Relaxed crystal structures

K2HgSe2 (Pbam), relaxed in r2SCAN+rVV10:
{"group": "Pbam", "cell": {"a": 7.738, "b": 9.333, "c": 4.397}, "sites": [["K", "4g", 0.1205, 0.3468, 0], ["Hg", "2b", 0, 0, 0.5], ["Se", "4h", 0.2188, 0.6187, 0.5]]}

Li2HgSe2 (C2/m), relaxed in r2SCAN+rVV10:
{"group": "C2/m", "cell": {"a": 7.17, "b": 4.565, "c": 7.106, "beta": 107.5}, "sites": [["Hg", "2a", 0, 0, 0], ["Se", "4i", 0.3095, 0, 0.2751], ["Li", "4i", 0.3075, 0, 0.6445]]}

CsHgSbSe3 (Cmcm), relaxed in r2SCAN+rVV10:
{"group": "Cmcm", "cell": {"a": 4.261, "b": 15.716, "c": 11.096}, "sites": [["Cs", "4c", 0, 0.7416, 0.25], ["Sb", "4a", 0, 0, 0], ["Hg", "4c", 0, 0.4459, 0.25], ["Se", "8f", 0, 0.3759, 0.037], ["Se", "4c", 0, 0.0563, 0.25]]}

CsBiHgSe3 (Cmcm), relaxed in r2SCAN+rVV10:
{"group": "Cmcm", "cell": {"a": 4.325, "b": 15.684, "c": 11.243}, "sites": [["Cs", "4c", 0, 0.7432, 0.25], ["Bi", "4a", 0, 0, 0], ["Hg", "4c", 0, 0.4502, 0.25], ["Se", "8f", 0, 0.3735, 0.0425], ["Se", "4c", 0, 0.0603, 0.25]]}

KBiHgSe3 (Cmcm), relaxed in r2SCAN+rVV10:
{"group": "Cmcm", "cell": {"a": 4.289, "b": 14.38, "c": 11.183}, "sites": [["K", "4c", 0, 0.7457, 0.25], ["Bi", "4a", 0, 0, 0], ["Hg", "4c", 0, 0.4507, 0.25], ["Se", "8f", 0, 0.3614, 0.0459], ["Se", "4c", 0, 0.072, 0.25]]}

NaHgSe (C2/m), relaxed in r2SCAN:
{"group": "C2/m", "cell": {"a": 7.33, "b": 5.393, "c": 8.703, "beta": 92.89}, "sites": [["Hg", "4i", 0.8784, 0, 0.1041], ["Se", "4i", 0.6376, 0, 0.2991], ["Na", "4i", 0.7449, 0, 0.6324]]}

RbBiHgSe3 (Cmcm), relaxed in r2SCAN+rVV10:
{"group": "Cmcm", "cell": {"a": 4.31, "b": 14.927, "c": 11.208}, "sites": [["Rb", "4c", 0, 0.7443, 0.25], ["Bi", "4a", 0, 0, 0], ["Hg", "4c", 0, 0.4499, 0.25], ["Se", "8f", 0, 0.3668, 0.044], ["Se", "4c", 0, 0.0661, 0.25]]}
